Relaxed structures from a DFT study of these cases:
- an O vacancy with added H near the interface of amorphous SiO2 on amorphous InGaZnO4 (model 2)
- an O vacancy near the interface of amorphous SiO2 on amorphous InGaZnO4 (model 2)

They can include metastable forms and reference structures, such as a clean host or a free molecule. Learned potentials proposed many of the starting structures, and made any amorphous part.

A periodic cell (Ga20HIn20O149Si35Zn20, charge +3), relaxed in HSE06:
245
Lattice="11 0 0 0 11 0 0 0 26.7144" pbc="T T T"
In 0.063 9.181 0.029
O 6.878 1.473 0.204
O 3.431 9.051 0.198
Zn 8.886 1.011 0.292
Zn 10.497 3.334 0.479
O 7.238 3.994 0.544
Zn 5.612 0.186 0.709
O 6.678 6.973 0.811
O 6.659 9.573 0.827
O 9.562 10.311 1.036
Ga 2.428 10.503 1.241
Zn 0.371 5.972 1.301
Zn 2.811 7.615 1.422
O 9.505 6.52 1.503
O 3.984 6.107 1.64
O 9.306 2.404 1.746
Zn 2.226 2.559 1.659
O 4.117 0.098 1.806
O 0.815 4.062 1.799
O 1.26 9.113 1.867
O 1.476 0.859 2.191
In 8.101 9.608 2.406
Zn 10.471 0.918 2.583
In 7.75 3.544 2.638
In 5.643 6.802 2.631
O 1.495 6.684 2.8
O 3.187 3.219 3.158
In 2.966 5.253 3.225
Ga 9.118 6.597 3.31
O 4.126 8.485 3.33
O 7.641 7.784 3.403
Ga 4.652 10.225 3.409
O 6.54 2.143 3.54
O 6.594 5.083 3.455
O 8.933 0.079 3.569
O 9.316 4.743 3.739
Ga 0.954 8.331 3.67
O 6.473 10.306 3.732
In 0.19 3.801 3.793
Zn 4.678 2.366 4.043
Zn 1.871 0.896 4.287
O 0.135 1.869 4.295
O 4.437 6.166 4.442
O 10.414 7.402 4.378
O 3.846 0.5 4.495
Ga 7.335 0.83 4.566
O 0.825 10.051 4.587
O 1.576 4.775 5.129
Zn 10.051 0.058 5.216
Ga 5.843 5.081 5.189
Zn 6.957 8.675 5.17
H 9.331 5.139 5.319
Ga 3.796 7.741 5.27
O 1.918 7.891 5.328
O 4.62 3.653 5.646
O 8.686 1.409 5.753
O 5.073 9.034 5.854
In 0.449 6.49 6.139
O 6.596 6.714 6.081
O 8.413 9.587 6.078
O 2.369 1.91 6.234
Ga 2.811 3.714 6.172
O 6.239 0.943 6.259
O 7.204 4.161 6.296
O 9.576 5.274 6.275
Ga 1.172 9.601 6.423
In 4.373 0.044 6.52
In 9.101 3.118 6.74
O 0.056 0.062 6.923
O 3.874 6.788 6.949
Zn 6.157 2.727 7.238
Ga 7.746 5.793 7.181
O 2.756 9.929 7.26
Zn 7.865 0.327 7.405
Ga 0.959 1.547 7.417
Zn 5.482 7.736 7.445
O 0.029 8.392 7.375
O 10.964 3.113 7.548
Ga 9.166 8.796 7.541
O 2.747 4.202 7.962
O 8.69 7.112 8.078
O 1.062 6.148 8.156
O 8.006 2.221 8.28
Ga 3.007 6.141 8.385
O 4.487 0.647 8.578
Zn 0.777 4.322 8.834
O 8.407 9.973 8.769
Zn 3.417 2.528 8.887
O 5.405 3.143 8.947
O 7.22 5.314 8.921
O 5.485 8.787 8.968
O 1.719 1.519 9.079
In 3.597 9.74 9.191
Ga 0.667 7.881 9.258
O 2.574 7.773 9.524
O 4.261 5.873 9.756
Ga 8.782 6.133 9.795
Ga 5.718 4.721 9.858
Ga 8.62 2.675 9.969
O 0.474 9.614 10.044
Zn 9.743 10.529 10.123
O 9.986 1.465 10.153
O 10.345 7.111 10.247
O 9.381 4.368 10.297
In 5.365 1.405 10.416
In 6.922 8.917 10.437
Ga 0.708 1.919 10.544
O 3.755 2.643 10.849
O 1.071 3.785 10.768
O 7.865 7.095 11.098
O 3.442 10.531 11.064
O 7.334 2.094 11.168
Ga 3.736 7.052 11.188
O 6.033 10.647 11.297
O 8.634 9.705 11.577
Ga 2.763 3.859 11.693
O 6.011 4.749 11.666
In 1.544 10.073 11.759
O 5.335 7.9 11.859
Zn 10.504 4.635 11.962
O 0.947 1.088 12.127
O 3.063 5.616 12.223
In 9.645 7.923 12.245
O 2.714 8.206 12.286
In 7.477 0.31 12.6
Zn 6.92 3.384 12.706
O 10.783 6.288 12.818
In 6.717 6.381 12.771
In 4.334 9.638 12.799
Zn 1.449 7.029 13.224
O 0.31 9.031 13.285
O 2.537 3.403 13.442
O 6.12 1.882 13.54
O 10.322 3.431 13.619
O 8.074 4.709 13.578
O 8.163 7.551 13.8
O 2.442 10.432 13.797
O 8.957 0.655 13.861
In 0.916 2.08 13.933
O 5.656 10.504 14.117
In 3.442 5.034 14.304
O 5.259 6.186 14.363
Si 1.129 9.818 14.489
Si 9.165 4.053 14.615
Si 5.587 0.994 14.794
O 0.156 0.035 14.979
O 2.17 6.477 15.09
Si 9.513 10.926 15.157
O 4.117 1.451 15.284
Si 8.164 8.052 15.346
O 8.988 9.425 15.326
O 8.308 2.958 15.441
O 4.026 8.203 15.582
Si 5.291 7.19 15.675
O 6.591 8.104 15.749
O 1.428 8.876 15.748
O 1.627 2.425 15.756
O 9.858 4.954 15.785
O 6.587 1.107 16.065
Si 2.529 7.746 16.063
Si 3.142 2.359 16.184
O 3.865 3.925 16.16
O 9.172 0.715 16.51
Si 7.982 1.8 16.513
O 8.833 7.16 16.484
O 5.074 6.167 16.906
Si 9.38 5.783 17.101
Si 4.64 4.703 17.426
O 2.572 7.525 17.64
O 3.143 1.92 17.719
O 5.904 3.849 17.855
O 8.221 5.011 17.917
O 7.962 2.369 18.015
O 10.517 6.149 18.185
O 0.737 0.742 18.464
Si 7.381 3.779 18.516
O 3.621 4.819 18.642
Si 2.001 1.736 18.839
Si 2.564 7.906 19.214
O 1.369 3.145 19.309
O 9.848 9.752 19.315
O 2.977 9.435 19.509
Si 10.844 0.019 19.618
Si 10.837 6.534 19.731
O 1.107 7.519 19.764
O 2.874 1.057 20.025
O 3.622 7.018 20.029
O 7.334 3.798 20.124
Si 3.775 5.429 20.143
O 9.908 1.102 20.404
O 0.119 5.141 20.531
O 9.68 7.402 20.484
Si 9.273 8.959 20.648
Si 2.544 10.579 20.575
Si 1.243 3.983 20.681
O 5.235 5.207 20.716
O 0.946 10.486 20.695
O 2.648 4.711 21.039
O 7.682 9.012 21.032
Si 6.473 4.422 21.337
Si 9.373 0.554 21.832
O 0.962 2.898 21.856
O 9.793 9.944 21.894
O 7.754 0.504 21.97
O 3.189 10.465 22.031
O 7.358 5.476 22.157
O 5.869 3.261 22.287
Si 7.231 9.979 22.276
O 5.644 9.84 22.416
O 10.021 1.477 22.989
Si 4.393 10.607 23.063
Si 0.428 2.239 23.205
O 4.883 1.098 23.435
O 9.566 4.931 23.421
Si 8.218 5.848 23.449
O 8.827 7.357 23.419
Si 5.296 2.633 23.627
O 7.827 9.687 23.784
O 1.36 1.191 24.06
O 3.927 3.342 24.209
O 0.401 3.414 24.321
O 0.884 5.975 24.321
Si 8.845 8.614 24.419
Si 10.729 4.853 24.499
O 3.87 9.958 24.457
O 6.427 2.848 24.791
O 7.417 5.614 24.809
O 3.115 7.392 24.841
O 10.292 9.087 24.902
Si 2.023 6.35 25.398
Si 3.931 8.676 25.414
O 5.503 8.284 25.495
Si 1.17 1.24 25.665
Si 3.432 3.514 25.722
O 2.714 4.946 25.92
O 8.139 8.131 25.86
O 10.164 4.894 26.056
O 10.704 1.653 26.233
O 2.327 2.353 26.281
O 1.511 10.79 26.322
Si 6.327 2.945 26.396
In 8.248 5.802 26.629
Si 6.678 8.269 26.562
O 4.717 3.196 26.71
O 1.268 7.088 26.66

A periodic cell (Ga20HIn20O149Si35Zn20, charge +1), relaxed in HSE06:
245
Lattice="11 0 0 0 11 0 0 0 26.7144" pbc="T T T"
In 0.003 9.045 0.091
O 3.55 9.087 0.124
Zn 9.019 1.186 0.231
O 6.953 1.427 0.186
O 7.231 3.915 0.549
Zn 10.727 3.553 0.594
O 6.732 6.846 0.706
Zn 5.857 0.08 0.897
O 6.811 9.428 0.885
O 9.754 10.583 0.999
Ga 2.545 10.549 1.12
Zn 2.667 7.595 1.201
O 9.774 7.881 1.388
Zn 2.304 2.582 1.723
O 3.946 6.304 1.735
O 4.233 0.042 1.81
O 9.494 2.487 1.785
H 9.157 5.372 1.765
O 1.514 9.172 1.844
O 0.955 4.099 2.049
O 1.632 0.865 2.194
In 8.49 9.28 2.251
Zn 10.547 0.768 2.454
Zn 10.62 6.657 2.522
In 7.838 3.421 2.618
In 5.74 6.675 2.554
O 3.494 3.368 2.944
O 1.462 6.846 3.012
In 2.825 5.279 3.192
O 6.568 2.031 3.436
O 7.457 7.68 3.388
O 6.761 5.054 3.526
Ga 4.559 10.282 3.474
O 8.903 10.851 3.536
Ga 1.712 8.585 3.674
In 0.035 3.613 3.828
O 3.597 8.754 3.813
O 6.348 10.222 3.783
Zn 4.734 2.363 3.988
O 0.112 1.642 4.241
Zn 1.881 0.828 4.315
O 9.096 4.145 4.343
Ga 8.269 6.122 4.297
O 4.475 6.234 4.436
O 3.849 0.598 4.549
Ga 7.346 0.692 4.459
O 10.014 6.698 4.451
O 0.929 9.97 4.639
O 1.499 4.658 5.087
Zn 6.927 8.747 5.075
Zn 10.048 0.046 5.168
Ga 5.719 5.033 5.243
O 4.519 3.615 5.544
Ga 3.814 7.682 5.528
O 1.875 7.745 5.624
O 8.634 1.371 5.656
O 7.039 6.566 5.727
Ga 2.738 3.629 6.122
In 0.282 6.339 6.127
O 5.169 8.937 6.062
O 8.386 9.591 6.058
O 2.283 1.84 6.238
O 6.204 0.919 6.278
In 9.026 3.249 6.412
O 6.981 4.169 6.406
In 4.364 0.012 6.544
Ga 1.103 9.475 6.478
O 0.006 10.97 6.928
O 9.528 5.321 7.114
O 4.208 6.649 7.093
Zn 7.911 0.391 7.314
Zn 6.164 2.631 7.327
Ga 7.706 5.738 7.287
O 2.727 9.861 7.253
Ga 0.86 1.51 7.406
O 10.861 3.047 7.415
O 10.832 8.304 7.412
Zn 5.706 7.822 7.647
Ga 8.997 8.798 7.567
O 2.853 4.155 7.865
O 8.059 2.28 8.142
O 1.089 6.093 8.163
O 7.877 7.448 8.189
Ga 3.021 5.99 8.352
O 4.379 0.642 8.589
Zn 10.972 4.53 8.685
O 8.368 10.086 8.78
Zn 3.317 2.539 8.862
O 5.404 3.048 9.039
O 7.146 5.234 9.034
O 1.642 1.472 9.074
Ga 0.636 7.81 9.197
O 5.351 8.825 9.174
In 3.47 9.754 9.206
O 2.549 7.746 9.512
Ga 8.588 2.687 9.836
O 4.163 5.776 9.834
Ga 8.601 6.158 9.815
Ga 5.619 4.635 9.94
O 10.146 7.162 10.041
Zn 9.814 10.554 10.019
O 0.492 9.556 10.053
O 9.95 1.495 10.168
O 9.441 4.396 10.152
In 6.966 8.998 10.392
In 5.203 1.344 10.454
Ga 0.677 1.992 10.524
O 3.666 2.699 10.841
O 1.002 3.814 10.83
O 7.344 2.167 11.121
Ga 3.689 7.097 11.148
O 3.452 10.63 11.08
O 7.814 7.14 11.169
O 6.059 10.68 11.361
O 8.682 9.758 11.533
Ga 2.688 3.942 11.671
O 5.929 4.764 11.748
In 1.534 10.127 11.763
Zn 10.524 4.644 11.927
O 5.277 7.89 11.917
O 0.898 1.117 12.11
O 2.972 5.701 12.249
In 9.605 7.974 12.22
O 2.684 8.292 12.246
In 7.608 0.446 12.463
Zn 6.903 3.403 12.694
O 10.78 6.359 12.666
In 6.655 6.427 12.799
In 4.35 9.666 12.783
Zn 1.441 7.077 13.17
O 0.285 9.055 13.308
O 2.546 3.446 13.434
O 6.172 1.844 13.506
O 10.322 3.479 13.616
O 8.063 4.737 13.563
O 8.156 7.575 13.821
O 2.41 10.483 13.803
O 8.972 0.707 13.864
In 0.93 2.115 13.901
O 5.553 10.491 14.206
In 3.424 5.086 14.284
O 5.248 6.201 14.422
Si 1.109 9.853 14.496
Si 9.155 4.091 14.6
Si 5.588 1.001 14.772
O 0.143 0.066 15.006
O 2.133 6.526 15.058
O 4.139 1.568 15.228
Si 9.504 10.969 15.161
O 8.956 9.477 15.333
O 8.305 3.005 15.445
Si 8.152 8.094 15.356
O 4.007 8.223 15.611
O 1.624 2.472 15.735
Si 5.278 7.225 15.714
O 9.845 5.012 15.759
O 6.583 8.132 15.779
O 1.42 8.922 15.766
O 6.576 1.149 16.058
Si 3.145 2.423 16.148
Si 2.5 7.769 16.054
O 3.841 4.001 16.167
O 9.157 0.758 16.513
Si 7.967 1.841 16.509
O 8.841 7.217 16.5
O 5.076 6.222 16.964
Si 9.383 5.827 17.088
Si 4.641 4.743 17.434
O 2.533 7.495 17.625
O 3.164 1.945 17.672
O 5.915 3.884 17.822
O 8.228 5.052 17.906
O 7.958 2.411 18.014
O 10.539 6.167 18.163
O 0.757 0.775 18.421
Si 7.382 3.823 18.509
O 3.651 4.821 18.675
Si 2.028 1.759 18.797
Si 2.568 7.907 19.191
O 1.414 3.174 19.269
O 9.883 9.77 19.266
O 2.981 9.443 19.438
Si 10.868 0.044 19.576
Si 10.851 6.537 19.716
O 1.127 7.515 19.773
O 2.909 1.063 19.966
O 3.644 7.042 20.007
O 7.326 3.859 20.113
Si 3.793 5.455 20.166
O 9.937 1.125 20.362
O 9.695 7.421 20.443
O 0.124 5.133 20.497
Si 2.571 10.587 20.518
Si 9.306 8.985 20.608
O 0.976 10.504 20.639
Si 1.263 3.986 20.659
O 5.243 5.254 20.767
O 2.646 4.746 21.04
O 7.717 9.049 20.971
Si 6.495 4.461 21.364
Si 9.415 0.581 21.803
O 1 2.861 21.79
O 9.837 9.97 21.842
O 7.798 0.531 21.924
O 3.22 10.448 21.961
O 7.391 5.497 22.184
Si 7.271 10.004 22.233
O 5.904 3.278 22.284
O 5.682 9.883 22.322
O 10.062 1.508 22.951
Si 4.424 10.614 22.997
Si 0.479 2.261 23.183
O 4.864 1.123 23.343
O 9.648 4.978 23.362
O 8.866 7.389 23.371
Si 8.29 5.87 23.463
Si 5.31 2.637 23.616
O 7.861 9.701 23.724
O 1.389 1.222 24.051
O 3.961 3.373 24.193
O 0.495 3.483 24.225
O 0.959 6.017 24.262
Si 8.898 8.644 24.388
O 3.935 9.935 24.369
Si 10.801 4.901 24.46
O 6.447 2.781 24.776
O 7.545 5.59 24.84
O 3.226 7.375 24.789
O 10.314 9.169 24.88
Si 2.066 6.403 25.373
Si 4.022 8.675 25.357
O 5.597 8.3 25.45
Si 1.207 1.296 25.67
Si 3.463 3.55 25.714
O 8.19 8.116 25.788
O 2.771 4.994 25.909
O 10.236 4.92 26.001
O 10.792 1.862 26.218
O 2.371 2.403 26.265
O 1.531 10.845 26.297
Si 6.342 2.877 26.388
Si 6.763 8.199 26.526
O 1.315 7.184 26.572
O 4.75 3.193 26.679
In 8.36 5.681 26.702

A periodic cell (Ga20HIn20O149Si35Zn20, charge +1), relaxed in HSE06:
245
Lattice="11 0 0 0 11 0 0 0 26.7144" pbc="T T T"
O 1.402 6.978 0.036
O 6.905 1.233 0.12
In 0.023 9.038 0.086
O 3.57 9.127 0.127
Zn 8.916 1.016 0.226
Zn 10.535 3.387 0.521
O 7.122 3.759 0.491
O 6.731 6.792 0.664
O 6.891 9.336 0.96
O 9.769 10.486 1.021
Zn 5.852 10.928 0.985
Ga 2.507 10.595 1.14
Zn 2.827 7.679 1.281
O 9.944 7.711 1.353
Zn 0.208 6.287 1.641
O 9.369 2.356 1.727
Zn 2.144 2.693 1.658
H 8.915 5.168 1.654
O 4.197 0.042 1.836
O 4.053 6.331 1.778
O 1.529 9.17 1.839
O 0.685 4.252 1.914
O 1.557 0.932 2.135
In 8.671 9.126 2.283
Zn 10.476 0.796 2.489
In 7.841 3.481 2.595
In 5.85 6.725 2.572
O 3.316 3.414 2.921
O 1.525 6.805 3.009
In 2.99 5.382 3.346
O 6.539 2.082 3.393
O 7.536 7.703 3.422
Ga 4.51 10.303 3.517
O 8.909 10.81 3.532
O 6.795 5.094 3.55
Ga 1.627 8.546 3.689
O 3.536 8.788 3.83
O 6.307 10.262 3.788
Zn 4.681 2.424 3.883
In 0.1 3.757 3.862
O 0.121 1.76 4.223
Zn 1.842 0.863 4.266
O 9.138 4.233 4.337
Ga 7.32 0.733 4.408
Ga 8.389 6.179 4.358
O 3.799 0.672 4.517
O 4.555 6.347 4.478
O 0.897 10.005 4.614
O 10.02 6.879 4.677
O 1.555 4.71 5.112
Zn 6.931 8.806 5.084
Zn 10.02 0.066 5.173
Ga 5.778 5.082 5.243
O 4.492 3.715 5.408
O 8.606 1.415 5.599
O 1.865 7.798 5.63
Ga 3.808 7.778 5.557
O 7.059 6.593 5.756
Ga 2.774 3.659 6.137
O 5.17 9.016 6.066
O 8.369 9.653 6.1
In 0.275 6.397 6.196
O 6.172 0.976 6.281
O 2.357 1.859 6.297
In 9.038 3.269 6.404
O 6.978 4.182 6.427
In 4.293 0.146 6.543
Ga 1.096 9.515 6.467
O 0.012 0.023 6.901
O 4.186 6.73 7.111
O 9.506 5.297 7.211
O 2.72 9.908 7.246
Zn 7.881 0.395 7.286
Ga 7.699 5.755 7.319
Ga 0.882 1.541 7.412
Zn 6.205 2.644 7.373
O 10.894 3.079 7.378
O 10.845 8.367 7.464
Zn 5.716 7.878 7.633
Ga 9.002 8.824 7.587
O 2.918 4.194 7.868
O 8.091 2.277 8.137
O 1.089 6.108 8.183
O 7.89 7.475 8.215
Ga 3.025 6.033 8.364
O 4.372 0.67 8.61
Zn 10.932 4.551 8.681
O 8.362 10.111 8.8
Zn 3.319 2.571 8.881
O 1.64 1.506 9.088
O 5.421 3.06 9.067
O 7.133 5.262 9.061
Ga 0.637 7.847 9.224
O 5.354 8.832 9.192
In 3.484 9.771 9.198
O 2.548 7.776 9.517
Ga 8.585 2.696 9.845
O 4.161 5.799 9.848
Ga 8.606 6.174 9.828
Ga 5.611 4.653 9.962
Zn 9.811 10.575 10.035
O 10.157 7.171 10.067
O 0.489 9.585 10.077
O 9.952 1.513 10.185
O 9.431 4.403 10.172
In 6.985 9.013 10.387
In 5.192 1.351 10.48
Ga 0.675 2.011 10.54
O 3.67 2.725 10.855
O 0.998 3.83 10.85
O 7.345 2.174 11.13
O 3.461 10.646 11.082
Ga 3.696 7.112 11.159
O 7.818 7.155 11.184
O 6.064 10.685 11.371
O 8.689 9.769 11.547
Ga 2.681 3.957 11.686
O 5.917 4.775 11.772
In 1.544 10.145 11.774
Zn 10.516 4.655 11.938
O 5.278 7.895 11.937
O 0.904 1.131 12.123
In 9.607 7.984 12.236
O 2.685 8.306 12.246
O 2.97 5.716 12.259
In 7.614 0.454 12.468
Zn 6.899 3.41 12.702
O 10.773 6.365 12.689
In 6.657 6.439 12.811
In 4.359 9.674 12.781
Zn 1.441 7.084 13.163
O 0.292 9.061 13.317
O 2.547 3.457 13.449
O 6.176 1.844 13.51
O 10.319 3.478 13.621
O 8.06 4.738 13.575
O 8.155 7.577 13.838
O 2.418 10.489 13.813
O 8.971 0.694 13.878
In 0.931 2.125 13.913
O 5.545 10.492 14.217
In 3.433 5.099 14.286
O 5.255 6.209 14.441
Si 1.117 9.858 14.504
Si 9.152 4.087 14.605
Si 5.589 1.002 14.776
O 0.151 0.069 15.015
O 2.131 6.533 15.043
O 4.146 1.587 15.229
Si 9.514 10.957 15.171
O 8.309 2.994 15.449
Si 8.152 8.091 15.373
O 8.979 9.461 15.355
O 4.004 8.227 15.63
O 1.623 2.47 15.749
Si 5.28 7.235 15.731
O 9.843 5.005 15.766
O 6.583 8.146 15.795
O 1.424 8.927 15.778
Si 2.495 7.764 16.049
O 6.58 1.139 16.06
Si 3.147 2.432 16.151
O 3.826 4.017 16.175
O 9.163 0.746 16.522
Si 7.972 1.827 16.507
O 8.822 7.2 16.519
O 5.076 6.233 16.984
Si 9.386 5.815 17.097
Si 4.653 4.744 17.43
O 2.512 7.442 17.612
O 3.178 1.945 17.674
O 5.939 3.876 17.753
O 8.252 5.033 17.938
O 7.965 2.389 18.014
O 10.554 6.162 18.156
O 0.764 0.775 18.41
Si 7.379 3.801 18.491
O 3.702 4.789 18.703
Si 2.039 1.751 18.794
Si 2.566 7.883 19.167
O 9.887 9.757 19.245
O 1.431 3.165 19.275
O 2.962 9.43 19.369
Si 10.868 0.035 19.554
Si 10.858 6.522 19.711
O 1.138 7.492 19.782
O 2.916 1.04 19.96
O 3.655 7.04 19.988
O 7.261 3.809 20.088
Si 3.805 5.456 20.181
O 9.929 1.115 20.335
O 9.706 7.41 20.436
O 0.119 5.116 20.492
Si 2.57 10.553 20.475
Si 9.315 8.973 20.588
O 0.975 10.49 20.617
Si 1.267 3.981 20.659
O 5.238 5.278 20.83
O 2.642 4.755 21.043
O 7.729 9.021 20.961
Si 6.484 4.43 21.359
Si 9.396 0.574 21.773
O 1.002 2.859 21.794
O 9.839 9.97 21.819
O 7.779 0.503 21.899
O 3.24 10.344 21.899
O 7.46 5.43 22.128
Si 7.29 9.967 22.231
O 5.88 3.252 22.278
O 5.707 9.791 22.346
O 10.026 1.519 22.916
Si 4.419 10.523 22.957
Si 0.455 2.24 23.167
O 4.838 1.045 23.262
O 8.855 7.374 23.338
O 9.708 4.997 23.36
Si 8.319 5.844 23.418
Si 5.279 2.55 23.574
O 7.916 9.698 23.717
O 1.337 1.159 24.018
O 3.917 3.254 24.169
O 0.487 3.438 24.241
O 3.894 9.851 24.321
O 1.019 5.961 24.369
Si 8.926 8.611 24.376
Si 10.826 4.872 24.486
O 6.405 2.66 24.743
O 7.522 5.54 24.759
O 3.26 7.308 24.92
O 10.365 9.09 24.862
Si 4.045 8.659 25.379
Si 2.146 6.28 25.48
O 5.631 8.347 25.477
Si 1.125 1.213 25.633
Si 3.437 3.394 25.697
O 8.218 8.095 25.772
O 2.855 4.873 25.957
O 10.213 4.881 26.008
O 10.68 1.729 26.149
O 2.255 2.345 26.242
O 1.498 10.78 26.28
Si 6.282 2.678 26.355
Si 6.81 8.174 26.535
In 8.232 5.509 26.641
O 4.683 2.931 26.655

A periodic cell (Ga20HIn20O149Si35Zn20, charge +2, net moment 1 μB), relaxed in HSE06:
245
Lattice="11 0 0 0 11 0 0 0 26.7144" pbc="T T T"
In 0.055 9.165 0.035
O 6.871 1.463 0.174
O 3.432 9.048 0.19
Zn 8.88 1.011 0.283
Zn 10.501 3.332 0.485
O 7.231 3.985 0.533
Zn 5.622 0.183 0.725
O 6.669 6.96 0.796
O 6.659 9.564 0.826
O 9.562 10.318 1.026
Ga 2.428 10.505 1.223
Zn 0.379 5.978 1.331
O 9.511 6.537 1.495
Zn 2.824 7.635 1.461
O 3.975 6.105 1.648
O 9.298 2.393 1.73
Zn 2.216 2.572 1.664
O 4.115 0.094 1.799
O 0.81 4.06 1.802
O 1.265 9.119 1.86
O 1.471 0.862 2.16
In 8.114 9.588 2.411
Zn 10.464 0.911 2.554
In 7.75 3.543 2.648
In 5.64 6.792 2.634
O 1.497 6.699 2.82
O 3.206 3.214 3.147
In 2.958 5.248 3.241
Ga 9.117 6.603 3.31
O 4.1 8.486 3.319
O 7.615 7.767 3.402
Ga 4.645 10.219 3.406
O 6.542 2.119 3.521
O 6.547 5.053 3.453
O 8.935 0.071 3.571
O 9.288 4.751 3.744
Ga 0.94 8.345 3.674
O 6.468 10.293 3.727
In 0.172 3.804 3.819
Zn 4.692 2.373 4.032
Zn 1.883 0.879 4.246
O 0.154 1.845 4.285
O 10.4 7.427 4.38
O 3.838 0.505 4.48
O 4.424 6.172 4.458
Ga 7.333 0.814 4.559
O 0.834 10.065 4.588
Zn 10.102 0.144 5.19
O 1.599 4.768 5.152
Ga 5.833 5.082 5.197
Zn 6.936 8.67 5.164
H 9.315 5.154 5.343
Ga 3.779 7.746 5.275
O 1.905 7.909 5.346
O 4.628 3.64 5.663
O 8.677 1.407 5.751
O 5.046 9.046 5.851
In 0.452 6.48 6.133
O 6.587 6.718 6.093
O 8.355 9.589 6.115
Ga 2.821 3.704 6.186
O 6.223 0.942 6.255
O 2.404 1.891 6.286
O 7.194 4.166 6.306
O 9.558 5.29 6.3
Ga 1.16 9.596 6.426
In 4.338 0.073 6.512
In 9.1 3.121 6.731
O 0.046 0.062 6.933
O 3.865 6.805 6.966
Zn 6.146 2.727 7.225
Ga 7.739 5.795 7.19
O 2.738 9.942 7.277
Zn 7.851 0.31 7.385
Ga 0.966 1.534 7.435
Zn 5.48 7.757 7.436
O 0.016 8.395 7.396
Ga 9.153 8.796 7.545
O 10.96 3.096 7.573
O 2.75 4.198 7.984
O 8.665 7.123 8.107
O 1.066 6.155 8.177
O 8.009 2.212 8.278
Ga 3.008 6.137 8.393
O 4.487 0.647 8.587
Zn 0.786 4.32 8.826
O 8.396 9.968 8.795
Zn 3.415 2.516 8.891
O 7.222 5.304 8.936
O 5.411 3.137 8.954
O 5.479 8.782 8.98
O 1.717 1.501 9.104
In 3.597 9.742 9.189
Ga 0.663 7.872 9.26
O 2.579 7.774 9.553
O 4.258 5.865 9.768
Ga 8.778 6.131 9.802
Ga 5.715 4.717 9.861
Ga 8.62 2.678 9.958
O 0.469 9.602 10.064
Zn 9.751 10.531 10.117
O 9.979 1.465 10.184
O 9.371 4.368 10.32
O 10.35 7.098 10.266
In 5.375 1.405 10.406
In 6.946 8.933 10.411
Ga 0.703 1.923 10.555
O 1.07 3.787 10.781
O 3.763 2.643 10.858
O 7.868 7.106 11.104
O 3.444 10.531 11.068
O 7.339 2.096 11.172
Ga 3.728 7.065 11.18
O 6.04 10.647 11.303
O 8.646 9.712 11.589
Ga 2.767 3.863 11.689
O 6.005 4.752 11.676
In 1.551 10.074 11.764
O 5.332 7.9 11.862
Zn 10.509 4.644 11.959
O 0.948 1.088 12.138
O 3.055 5.625 12.224
In 9.651 7.924 12.242
O 2.717 8.213 12.306
In 7.499 0.321 12.585
Zn 6.924 3.389 12.7
O 10.779 6.288 12.843
In 6.711 6.395 12.761
In 4.351 9.646 12.786
Zn 1.45 7.03 13.218
O 0.311 9.036 13.297
O 2.549 3.407 13.444
O 6.141 1.881 13.549
O 10.325 3.43 13.626
O 8.072 4.709 13.592
O 8.164 7.552 13.806
O 2.446 10.441 13.807
O 8.954 0.655 13.881
In 0.926 2.085 13.932
O 5.654 10.501 14.129
In 3.45 5.046 14.291
O 5.264 6.194 14.371
Si 1.134 9.823 14.494
Si 9.168 4.052 14.618
Si 5.598 0.991 14.793
O 0.16 0.036 14.996
O 2.176 6.477 15.095
Si 9.519 10.922 15.169
O 4.129 1.461 15.28
Si 8.166 8.051 15.349
O 9 9.418 15.344
O 8.319 2.958 15.457
O 4.03 8.206 15.601
Si 5.296 7.197 15.681
O 1.635 2.431 15.759
O 9.865 4.953 15.789
O 6.594 8.114 15.758
O 1.434 8.879 15.756
O 6.59 1.105 16.074
Si 2.53 7.745 16.064
Si 3.153 2.368 16.176
O 3.876 3.933 16.157
O 9.174 0.708 16.525
Si 7.986 1.795 16.519
O 8.822 7.152 16.491
O 5.091 6.172 16.915
Si 9.384 5.781 17.101
Si 4.65 4.707 17.422
O 2.566 7.516 17.643
O 3.156 1.923 17.712
O 5.911 3.852 17.856
O 8.237 5.003 17.929
O 7.962 2.362 18.023
O 10.526 6.156 18.18
O 0.746 0.741 18.451
Si 7.387 3.774 18.521
O 3.626 4.82 18.637
Si 2.009 1.736 18.826
Si 2.566 7.903 19.213
O 1.377 3.145 19.293
O 9.856 9.748 19.301
O 2.98 9.433 19.5
Si 10.85 0.018 19.604
Si 10.841 6.533 19.728
O 1.113 7.517 19.772
O 2.88 1.055 20.013
O 3.626 7.017 20.028
O 7.337 3.792 20.128
Si 3.78 5.427 20.138
O 9.91 1.102 20.383
O 0.122 5.136 20.52
O 9.683 7.403 20.476
Si 9.277 8.961 20.637
Si 2.549 10.579 20.566
Si 1.247 3.977 20.67
O 5.241 5.207 20.707
O 0.951 10.486 20.681
O 2.65 4.708 21.029
O 7.687 9.015 21.017
Si 6.473 4.418 21.339
Si 9.374 0.559 21.815
O 0.966 2.883 21.833
O 7.755 0.506 21.946
O 9.799 9.951 21.876
O 3.195 10.46 22.018
O 7.354 5.471 22.16
O 5.856 3.254 22.274
Si 7.235 9.981 22.265
O 5.648 9.84 22.401
O 10.018 1.487 22.966
Si 4.395 10.6 23.057
Si 0.43 2.24 23.192
O 4.883 1.093 23.422
O 9.574 4.946 23.402
Si 8.22 5.851 23.45
O 8.81 7.367 23.402
Si 5.29 2.63 23.621
O 7.836 9.699 23.768
O 1.356 1.188 24.043
O 3.918 3.336 24.194
O 0.41 3.425 24.289
O 0.883 5.981 24.322
Si 8.842 8.615 24.417
O 3.869 9.945 24.441
Si 10.728 4.856 24.492
O 6.423 2.852 24.775
O 7.428 5.614 24.809
O 3.113 7.387 24.836
O 10.292 9.08 24.893
Si 2.02 6.349 25.406
Si 3.931 8.668 25.412
O 5.503 8.282 25.483
Si 1.166 1.234 25.653
Si 3.426 3.507 25.712
O 8.13 8.136 25.847
O 2.716 4.941 25.907
O 10.155 4.879 26.039
O 10.701 1.66 26.204
O 2.324 2.347 26.259
O 1.508 10.783 26.3
Si 6.324 2.94 26.385
In 8.249 5.79 26.642
Si 6.674 8.263 26.56
O 4.713 3.189 26.691
O 1.269 7.082 26.667
